Relaxed structures from a DFT study of one Pt atom on free-standing monolayer h-BN with a single B vacancy

They can include metastable forms and reference structures, such as a clean host or a free molecule. Learned potentials proposed many of the starting structures, and made any amorphous part.

A slab (B35N36Pt, net moment 1 μB), relaxed in r2SCAN+rVV10:
72
Lattice="14.9964 0 0 -7.4982 12.9873 0 0 0 14" pbc="T T F"
B 1.246 6.491 6.037
N -1.257 7.934 6.028
N 1.243 7.933 5.984
B -0.007 8.656 5.994
B 2.493 8.654 6.019
N -0.008 10.1 5.99
B -1.256 10.823 6.047
B 1.242 10.822 6.025
B 7.497 0.002 6.075
N 7.501 1.445 6.119
B 5.003 4.332 6.144
N -2.503 5.77 6.143
N -0.004 5.77 6.096
N 2.5 5.774 6.057
N 5.001 5.775 6.107
B -1.255 6.492 6.083
B 3.749 6.493 6.062
N -3.755 7.937 6.145
N 3.744 7.932 6.052
B -2.506 8.658 6.086
N -2.506 10.102 6.104
N 2.489 10.097 6.052
N -1.25 12.267 6.07
N 1.242 12.265 6.064
B 5.01 0.005 6.189
N 5.003 1.448 6.212
B 6.253 2.168 6.15
B 8.753 2.165 6.182
N 3.754 3.611 6.205
N 6.253 3.611 6.151
N 8.75 3.608 6.193
B 2.509 4.34 6.178
B 7.502 4.332 6.168
B 10 4.326 6.221
N 7.499 5.774 6.188
N 9.996 5.772 6.191
B 6.25 6.498 6.173
B 8.746 6.497 6.217
B 11.243 6.493 6.154
N 6.247 7.94 6.25
B 4.988 8.647 6.189
B 3.73 10.812 6.227
B 2.485 12.984 6.2
N 10 1.441 6.261
B 3.757 2.171 6.321
N 1.263 3.632 6.309
N 11.249 3.6 6.298
B 0 4.335 6.257
B 12.493 4.33 6.259
N 8.742 7.942 6.293
B 9.994 8.656 6.259
N 4.971 10.075 6.311
B -3.747 10.822 6.264
N -3.726 12.268 6.318
N 3.714 12.256 6.318
B 11.254 2.154 6.398
N -1.254 3.617 6.36
B 7.491 8.667 6.389
N -4.996 10.095 6.361
B 2.568 0.006 6.642
N 2.521 1.458 6.575
B 1.288 2.23 6.644
N 7.483 10.1 6.645
N 12.492 1.431 6.653
B -1.265 2.201 6.684
B -6.231 10.791 6.677
B 6.176 10.775 6.703
B 4.925 12.948 6.708
N 0.031 1.675 7.033
N -6.045 12.18 7.019
N 5.991 12.113 7.131
Pt 0.054 0.029 8.016

A slab (B35N36Pt, net moment 1 μB), relaxed in r2SCAN+rVV10:
72
Lattice="14.9964 0 0 -7.4982 12.9873 0 0 0 14" pbc="T T F"
N 0.002 5.788 6.049
B -1.249 6.505 6.018
B 1.253 6.505 6.022
N -1.249 7.949 5.985
N 1.253 7.949 5.988
B -2.499 8.667 6.04
B 0.002 8.67 5.992
B 2.504 8.667 6.044
N 0.002 10.113 6.026
N -2.5 5.784 6.053
N 2.504 5.783 6.059
N 5 5.773 6.115
N 10 5.773 6.11
B -3.749 6.498 6.064
B 3.753 6.498 6.071
B 6.251 6.492 6.15
B 8.749 6.493 6.147
N -3.747 7.94 6.061
N 3.751 7.94 6.068
N -2.499 10.11 6.098
N 2.504 10.111 6.101
B -1.248 10.833 6.082
B 1.253 10.833 6.083
N -1.249 12.275 6.141
N 1.253 12.275 6.141
B 7.5 0.008 6.151
N 7.5 1.449 6.187
B 6.246 2.169 6.216
B 8.754 2.169 6.214
N 6.249 3.61 6.189
N 8.751 3.61 6.186
N 11.252 3.611 6.247
B -2.502 4.348 6.187
B 2.505 4.347 6.193
B 4.998 4.329 6.177
B 7.5 4.329 6.166
B 10.002 4.329 6.172
B 0.002 4.355 6.221
N 7.5 5.771 6.151
N 6.251 7.935 6.213
N 8.749 7.935 6.21
B -4.993 8.649 6.183
B 4.998 8.65 6.188
B 5.003 0.008 6.256
B 9.998 0.008 6.255
N 4.993 1.449 6.293
N 10.007 1.45 6.289
N -1.257 3.648 6.306
N 1.26 3.647 6.31
N 3.747 3.611 6.254
B 7.5 8.653 6.325
N -4.984 10.082 6.314
N 4.989 10.083 6.317
B -3.743 10.824 6.26
B 3.748 10.825 6.262
B 3.739 2.169 6.391
B 11.261 2.17 6.385
N -3.739 12.269 6.359
N 3.743 12.27 6.358
N 2.494 1.458 6.646
N 12.505 1.46 6.639
N 7.501 10.079 6.579
B -6.211 10.762 6.647
B 6.218 10.764 6.645
B 2.54 0.001 6.681
B 12.461 0.004 6.675
B -1.253 2.254 6.694
B 1.254 2.252 6.698
N -6.063 12.13 7.033
N 6.071 12.135 7.022
N 0 1.743 7.118
Pt 7.498 12.931 8.015
